Relaxed structures from a DFT study of Hf(NMe2)4 adsorbed on a free monolayer of MoS2

They can include metastable forms and reference structures, such as a clean host or a free molecule. Learned potentials proposed many of the starting structures, and made any amorphous part.

A slab (C8H24HfMo16N4S32), relaxed in r2SCAN+rVV10 with the first atom held:
85
Lattice="12.6927 0 0 -6.3464 10.9922 0 0 0 27" pbc="T T F"
S 1.587 0.916 5
S 4.76 0.916 4.998
S 7.936 0.916 5.004
S 11.108 0.918 5.003
S 0.002 3.663 4.998
S 3.176 3.664 5.002
S 6.347 3.666 5.003
S 9.52 3.662 5.003
S -1.586 6.413 5.004
S 1.588 6.415 5.002
S 4.761 6.412 5.004
S 7.937 6.412 5.003
S -3.174 9.158 5.002
S 0.003 9.159 5.001
S 3.173 9.16 5.002
S 6.349 9.162 4.999
Mo 0.005 1.832 6.558
Mo 3.171 1.831 6.556
Mo 6.347 1.832 6.555
Mo 9.521 1.832 6.56
Mo -1.584 4.58 6.555
Mo 1.588 4.581 6.553
Mo 4.761 4.58 6.56
Mo 7.934 4.58 6.558
Mo -3.172 7.328 6.56
Mo 0.002 7.328 6.559
Mo 3.175 7.329 6.559
Mo 6.348 7.329 6.555
Mo -4.758 10.08 6.557
Mo -1.585 10.075 6.553
Mo 1.588 10.076 6.559
Mo 4.761 10.076 6.555
S 1.588 0.917 8.122
S 4.757 0.911 8.101
S 7.932 0.917 8.116
S 11.112 0.913 8.114
S 0.008 3.665 8.105
S 3.169 3.662 8.114
S 6.348 3.663 8.114
S 9.522 3.666 8.114
S -1.584 6.409 8.115
S 1.588 6.411 8.114
S 4.763 6.415 8.115
S 7.933 6.413 8.114
S -3.171 9.165 8.115
S 0 9.161 8.113
S 3.176 9.161 8.114
S 6.348 9.165 8.105
H 5.402 1.949 10.541
H -1.223 3.779 10.567
H 6.91 8.097 10.609
H 5.052 9.679 10.618
H 1.158 4.535 10.744
H -1.494 10.49 10.656
H 11.094 2.078 10.823
H 4.132 3.116 10.902
H -4.146 8.661 10.933
N 3.597 1.109 11.248
C 4.574 2.174 11.228
N 0.411 2.595 11.184
C -0.998 2.908 11.2
N -5.643 10.125 11.176
C 7.509 8.756 11.256
C 5.62 10.179 11.419
H 11.605 0.221 11.455
C 1.189 3.771 11.535
C -2.108 10.824 11.506
Hf 1.589 0.955 11.554
H 2.246 3.518 11.69
H -2.851 10.039 11.696
H 5.02 2.326 12.224
H -1.347 3.158 12.216
H 7.425 8.358 12.28
H 5.344 9.698 12.37
H -1.457 10.868 12.392
H 0.833 4.232 12.469
H -0.483 1.006 13.643
N 1.624 1.026 13.593
H 3.689 1.131 13.938
C 0.374 1.019 14.323
C 2.751 1.089 14.492
H 0.285 0.141 14.981
H 0.271 1.912 14.958
H 2.703 1.981 15.137
H 2.792 0.215 15.163

A slab (C8H24HfMo16N4S32), relaxed in r2SCAN+rVV10 with the first atom held:
85
Lattice="12.6927 0 0 -6.3464 10.9922 0 0 0 27" pbc="T T F"
S 1.587 0.916 5
S 4.766 0.915 5.002
S 7.934 0.916 5.007
S 11.109 0.916 5.005
S 0.003 3.665 5.009
S 3.176 3.669 5.005
S 6.348 3.666 5.011
S 9.522 3.667 5.008
S -1.583 6.412 5.01
S 1.591 6.412 5.01
S 4.762 6.412 5.008
S 7.938 6.412 5.009
S -3.168 9.159 5.007
S 0.004 9.16 5.008
S 3.175 9.159 5.009
S 6.349 9.161 5.005
Mo 0.004 1.831 6.561
Mo 3.176 1.832 6.552
Mo 6.348 1.832 6.563
Mo 9.522 1.833 6.559
Mo -1.583 4.58 6.565
Mo 1.59 4.579 6.565
Mo 4.761 4.58 6.566
Mo 7.935 4.581 6.566
Mo -3.169 7.328 6.565
Mo 0.004 7.328 6.563
Mo 3.176 7.328 6.566
Mo 6.351 7.33 6.56
Mo -4.756 10.077 6.559
Mo -1.584 10.078 6.562
Mo 1.589 10.077 6.565
Mo 4.763 10.076 6.562
S 1.597 0.916 8.111
S 4.753 0.921 8.114
S 7.939 0.919 8.116
S 11.107 0.917 8.114
S 0.004 3.661 8.121
S 3.174 3.654 8.119
S 6.347 3.663 8.122
S 9.522 3.663 8.12
S -1.583 6.412 8.121
S 1.589 6.411 8.121
S 4.768 6.417 8.116
S 7.935 6.414 8.12
S -3.17 9.164 8.119
S 0.002 9.159 8.118
S 3.177 9.161 8.121
S 6.351 9.162 8.117
H 6.393 0.171 10.364
H 0.076 1.127 10.394
H 3.299 5.569 10.479
H 4.716 4.528 10.657
H -4.748 10.13 10.728
H 6.93 2.541 10.996
H -1.434 10.434 10.988
C 5.743 0.103 11.249
H 0.484 2.636 11.221
C 3.911 5.019 11.212
C 0.477 1.55 11.328
N 1.802 1.054 11.61
N 5.267 1.401 11.659
C -4.513 10.602 11.695
C 6.363 2.317 11.913
N 3.12 4.059 11.939
H 4.365 5.773 11.876
H 1.336 5.197 11.969
H -3.52 10.248 11.999
H -0.013 10.609 12.041
H -0.236 1.282 12.124
Hf 3.437 2.07 12.257
H 5.995 3.275 12.304
H -5.235 10.221 12.433
H 7.073 1.913 12.651
C 2.034 4.697 12.657
H 1.46 3.963 13.232
H 2.4 5.454 13.367
H 1.259 1.531 14.343
N 3.344 1.767 14.274
H 5.418 1.923 14.583
C 2.117 1.585 15.018
C 4.494 1.79 15.152
H 2.135 0.654 15.606
H 4.59 0.853 15.721
H 1.939 2.409 15.726
H 4.433 2.609 15.885

A slab (C8H24HfMo16N4S32), relaxed in r2SCAN+rVV10 with the first atom held:
85
Lattice="12.6927 0 0 -6.3464 10.9922 0 0 0 27" pbc="T T F"
S 1.587 0.916 5
S 4.764 0.916 5.005
S 7.935 0.915 5.01
S 11.104 0.915 5.007
S -0.002 3.666 4.999
S 3.175 3.667 4.997
S 6.348 3.664 5.005
S 9.521 3.664 5.006
S -1.586 6.415 5.007
S 1.587 6.418 5.006
S 4.759 6.415 5.007
S 7.933 6.415 5.006
S -3.172 9.163 5.007
S 0.001 9.163 5.01
S 3.173 9.161 5.011
S 6.346 9.162 5.007
Mo 0.002 1.834 6.555
Mo 3.174 1.835 6.553
Mo 6.347 1.833 6.563
Mo 9.521 1.833 6.564
Mo -1.585 4.581 6.56
Mo 1.586 4.581 6.553
Mo 4.759 4.58 6.558
Mo 7.934 4.582 6.559
Mo -3.173 7.33 6.561
Mo 0 7.33 6.563
Mo 3.173 7.328 6.565
Mo 6.347 7.329 6.562
Mo -4.759 10.079 6.561
Mo -1.587 10.079 6.564
Mo 1.587 10.077 6.567
Mo 4.76 10.077 6.564
S 1.591 0.927 8.11
S 4.756 0.921 8.118
S 7.934 0.919 8.121
S 11.112 0.919 8.119
S 0.007 3.661 8.112
S 3.166 3.664 8.108
S 6.348 3.666 8.114
S 9.521 3.666 8.117
S -1.587 6.415 8.116
S 1.585 6.407 8.119
S 4.76 6.41 8.118
S 7.933 6.413 8.118
S -3.174 9.163 8.118
S -0.001 9.161 8.121
S 3.175 9.16 8.122
S 6.347 9.16 8.117
H 4.692 4.402 10.381
H -1.559 4.502 10.387
H -4.735 10.191 10.434
H 0.177 0.17 10.78
H 4.51 2.716 10.877
H -0.095 5.318 10.946
H 10.728 2.137 11.097
H 2.932 6.053 11.082
C 4.392 3.748 11.214
C -5.248 10.771 11.218
C -0.892 4.635 11.252
H -2.546 10.884 11.415
N 3.036 4.005 11.625
N 1.932 0.845 11.713
N -0.349 3.375 11.697
C -1.393 2.414 11.997
H 5.11 3.931 12.031
H -1.484 5.125 12.04
C 2.829 5.401 11.962
H -5.52 10.057 12.012
C 3.193 0.337 12.219
Hf 1.523 2.782 12.212
H 11.722 1.488 12.409
H 1.823 5.56 12.371
H 3.791 1.14 12.667
H 10.585 2.803 12.738
H 3.544 5.747 12.723
H -3.298 10.561 12.993
N 1.626 2.929 14.25
H 3.718 3.132 14.263
H -0.437 2.794 14.623
C 2.881 3.037 14.961
C 0.509 2.859 15.165
H 3.073 2.159 15.599
H 2.9 3.921 15.617
H 0.575 1.984 15.831
H 0.458 3.75 15.81

A slab (C8H24HfMo16N4S32), relaxed in r2SCAN+rVV10 with the first atom held:
85
Lattice="12.6927 0 0 -6.3464 10.9922 0 0 0 27" pbc="T T F"
S 1.587 0.916 5
S 4.76 0.918 4.996
S 7.934 0.921 4.997
S 11.108 0.918 5
S 0.003 3.666 5.003
S 3.172 3.663 5.001
S 6.348 3.666 4.997
S 9.523 3.666 5
S -1.584 6.412 5
S 1.59 6.411 5
S 4.762 6.413 4.997
S 7.935 6.413 4.999
S -3.174 9.16 4.997
S 0.001 9.159 4.994
S 3.176 9.163 4.995
S 6.347 9.16 5
Mo -1.586 10.075 6.549
Mo 1.586 10.08 6.548
Mo 0.001 1.833 6.555
Mo 3.174 1.831 6.555
Mo 6.347 1.835 6.553
Mo 9.521 1.834 6.555
Mo -1.584 4.582 6.557
Mo 1.59 4.581 6.559
Mo 4.761 4.58 6.552
Mo 7.935 4.582 6.554
Mo -3.171 7.329 6.554
Mo 0.003 7.329 6.554
Mo 3.176 7.331 6.552
Mo 6.347 7.327 6.555
Mo -4.759 10.075 6.554
Mo 4.761 10.078 6.555
S 1.586 0.914 8.11
S 4.763 0.912 8.102
S 7.932 0.917 8.11
S 11.107 0.917 8.112
S 0.001 3.664 8.112
S 3.179 3.664 8.116
S 6.347 3.669 8.111
S 9.52 3.666 8.111
S -1.583 6.414 8.112
S 1.593 6.419 8.109
S 4.759 6.409 8.108
S 7.936 6.413 8.109
S -3.171 9.162 8.11
S 0.002 9.163 8.107
S 3.169 9.167 8.103
S 6.346 9.158 8.112
H 3.288 1.566 10.391
H 4.213 7.955 10.387
H 6.307 6.687 10.534
H 5.733 2.174 10.583
H 1.765 4.645 10.598
H 0.525 5.804 11.088
C 3.196 1.857 11.449
H 0.288 4.068 11.378
C 1.036 4.876 11.39
C 3.952 7.616 11.403
H 2.864 7.54 11.462
H 2.172 2.202 11.61
C 5.512 2.428 11.631
C 6.015 6.435 11.566
N 4.578 6.352 11.712
N 4.151 2.881 11.808
H 6.495 5.483 11.816
H 6.227 3.198 11.937
H 3.342 0.941 12.043
H 4.278 8.414 12.09
H 5.72 1.529 12.232
H 6.448 7.207 12.221
Hf 3.694 4.718 12.582
N 1.692 5 12.674
H 0.237 6.237 13.577
C 0.77 5.289 13.746
H 0.007 4.503 13.849
N 4.418 4.705 14.477
H 4.544 6.801 14.581
H 4.482 2.619 14.702
H 1.306 5.366 14.693
C 4.752 5.92 15.194
C 4.718 3.526 15.263
H 5.782 3.485 15.542
H 5.817 5.949 15.471
H 4.174 6.013 16.125
H 4.139 3.506 16.198

The free adsorbate (C8H24HfN4), relaxed in r2SCAN+rVV10:
37
C8H24HfN4
Hf 0.016 0.007 -0.016
C -1.926 -2.437 0.136
N -0.946 -1.685 -0.615
C -0.634 -2.32 -1.879
H -2.875 -2.53 -0.413
H -1.578 -3.458 0.354
H -2.138 -1.949 1.091
H -0.242 -3.339 -1.739
H 0.122 -1.747 -2.424
H -1.521 -2.4 -2.524
C 2.715 0.909 -1.443
N 1.939 -0.033 -0.671
C 2.684 -1.238 -0.364
H 3.043 0.479 -2.401
H 2.123 1.799 -1.663
H 3.62 1.228 -0.905
H 2.063 -1.948 0.197
H 3.575 -1.029 0.247
H 3.023 -1.755 -1.275
C -2.027 1.689 -1.775
N -0.947 1.603 -0.821
C -0.55 2.907 -0.325
H -2.307 0.692 -2.121
H -1.746 2.288 -2.654
H -2.921 2.159 -1.338
H 0.256 2.814 0.412
H -0.183 3.558 -1.132
H -1.383 3.431 0.167
C -1.275 0.577 2.664
N -0.051 0.15 2.018
C 1.009 -0.081 2.973
H -2.056 0.778 1.923
H -1.662 -0.187 3.355
H -1.13 1.5 3.246
H 1.925 -0.391 2.466
H 1.24 0.826 3.553
H 0.742 -0.866 3.697
